Relaxed structures: F-43m BAs(110) on P213 RuSi(110)

2 cells of BAs(110) on 1 of RuSi(110), with [001] along [001]; the film is strained by −1.7% and −1.7% in the plane and +0.6% along its normal. The learned potential PET-MAD placed the film on the substrate, for up to three pairs of terminations. DFT then relaxed up to 6 Å on each side of the interface, with the rest of the substrate held and the rest of the film rigid, and the same atoms of each slab alone.

The interface (28 As, 28 B, 28 Ru and 28 Si atoms), relaxed in r2SCAN+rVV10:
112
Lattice="4.7012 0 0 0 6.6485 0 0 0 60.48" pbc="T T F"
Si 2.843 3.233 7.199
Ru 0.525 2.634 7.722
Si 1.895 0.644 7.871
Ru 4.219 0.105 8.469
Ru 1.905 4.997 8.594
Si 4.315 4.452 9.136
Ru 2.921 2.418 9.409
Si 0.439 1.733 9.936
Si 2.789 6.608 10.385
Si 1.956 3.952 10.977
Ru 0.545 5.855 10.981
Ru 4.146 3.335 11.793
Ru 1.799 1.663 11.868
Si 4.288 1.078 12.64
Ru 2.915 5.785 12.64
Si 0.413 4.986 13.223
Si 2.763 3.324 13.718
Si 1.938 0.584 14.302
Ru 0.565 2.525 14.302
Ru 4.136 0 15.1
Ru 1.786 4.986 15.165
Ru 2.915 2.461 15.964
Si 4.288 4.403 15.964
Si 0.413 1.662 16.548
Si 2.763 0 17.042
Si 1.938 3.908 17.626
Ru 0.565 5.85 17.626
Ru 4.136 3.324 18.425
Ru 1.786 1.662 18.489
Si 4.288 1.078 19.288
Ru 2.915 5.785 19.288
Si 0.413 4.986 19.872
Si 2.763 3.324 20.366
Si 1.938 0.584 20.95
Ru 0.565 2.525 20.95
Ru 4.136 0 21.749
Ru 1.786 4.986 21.814
Ru 2.915 2.461 22.612
Si 4.288 4.403 22.612
Si 0.413 1.662 23.196
Si 2.763 0 23.691
Si 1.938 3.908 24.274
Ru 0.565 5.85 24.274
Ru 4.136 3.34 25.047
Ru 1.788 1.655 25.121
Si 4.272 1.074 25.903
Ru 2.906 5.777 25.967
Si 0.438 5.011 26.534
Si 2.735 3.389 26.953
Ru 0.568 2.537 27.506
Si 1.891 0.534 27.668
Ru 4.051 0.017 28.556
Ru 1.755 4.956 28.566
Si 4.3 4.41 29.069
Ru 2.987 2.5 29.165
Si 0.465 1.733 29.666
B 1.742 5.116 30.937
As 3.007 0.088 30.962
B 1.808 1.752 31.128
As 2.864 3.505 31.302
B 4.134 0.142 32.722
As 0.626 5.159 32.701
As 0.623 1.79 32.802
B 4.191 3.477 32.817
As 2.987 0.144 34.439
B 1.798 5.141 34.425
B 1.812 1.804 34.47
As 2.983 3.477 34.477
B 4.154 0.148 36.149
As 0.639 1.81 36.149
B 4.154 3.472 36.149
As 0.639 5.134 36.149
As 2.989 0.148 37.85
As 2.989 3.472 37.85
B 1.803 1.81 37.85
B 1.803 5.134 37.85
B 4.154 0.148 39.551
As 0.639 1.81 39.551
B 4.154 3.472 39.551
As 0.639 5.134 39.551
As 2.989 0.148 41.251
B 1.803 1.81 41.252
As 2.989 3.472 41.251
B 1.803 5.134 41.252
B 4.154 0.148 42.953
As 0.639 1.81 42.952
B 4.154 3.472 42.953
As 0.639 5.134 42.952
As 2.989 0.148 44.653
B 1.803 1.81 44.654
As 2.989 3.472 44.653
B 1.803 5.134 44.654
B 4.154 0.148 46.355
As 0.639 1.81 46.354
B 4.154 3.472 46.355
As 0.639 5.134 46.354
As 2.989 0.148 48.055
B 1.803 1.81 48.055
As 2.989 3.472 48.055
B 1.803 5.134 48.055
B 4.158 0.148 49.736
B 4.158 3.472 49.736
As 0.643 1.812 49.757
As 0.643 5.136 49.757
As 2.979 0.147 51.449
As 2.979 3.472 51.449
B 1.808 1.808 51.472
B 1.808 5.133 51.472
B 4.442 0.147 52.792
B 4.442 3.471 52.792
As 0.742 1.808 53.338
As 0.742 5.132 53.338

The strained slab of F-43m BAs(110) alone (28 As and 28 B atoms), relaxed in r2SCAN+rVV10:
56
Lattice="4.7012 0 0 0 6.6485 0 0 0 35.84" pbc="T T F"
As 3.142 0.233 6.667
As 3.141 3.557 6.667
B 2.139 1.895 7.222
B 2.14 5.22 7.223
B 4.193 0.234 8.55
As 0.665 1.896 8.567
B 4.193 3.558 8.551
As 0.665 5.22 8.567
As 3.029 0.234 10.254
B 1.845 1.896 10.282
As 3.029 3.558 10.255
B 1.845 5.221 10.282
B 4.188 0.234 11.966
As 0.673 1.897 11.965
B 4.188 3.558 11.966
As 0.673 5.221 11.965
As 3.024 0.235 13.666
B 1.837 1.896 13.666
As 3.024 3.559 13.666
B 1.837 5.221 13.666
B 4.188 0.234 15.367
As 0.673 1.897 15.367
B 4.188 3.558 15.367
As 0.673 5.221 15.367
As 3.024 0.235 17.067
B 1.837 1.896 17.068
As 3.024 3.559 17.067
B 1.837 5.221 17.068
B 4.188 0.234 18.769
As 0.673 1.897 18.768
B 4.188 3.558 18.769
As 0.673 5.221 18.768
As 3.024 0.235 20.469
B 1.837 1.896 20.47
As 3.024 3.559 20.469
B 1.837 5.221 20.47
B 4.188 0.234 22.171
As 0.673 1.897 22.17
B 4.188 3.558 22.171
As 0.673 5.221 22.17
As 3.024 0.235 23.871
B 1.837 1.896 23.872
As 3.024 3.559 23.871
B 1.837 5.221 23.872
B 4.192 0.234 25.552
As 0.677 1.898 25.573
B 4.192 3.559 25.552
As 0.677 5.222 25.573
As 3.013 0.234 27.265
B 1.842 1.895 27.288
As 3.013 3.558 27.265
B 1.842 5.219 27.288
B 4.476 0.233 28.608
B 4.476 3.557 28.608
As 0.777 1.895 29.154
As 0.777 5.219 29.154
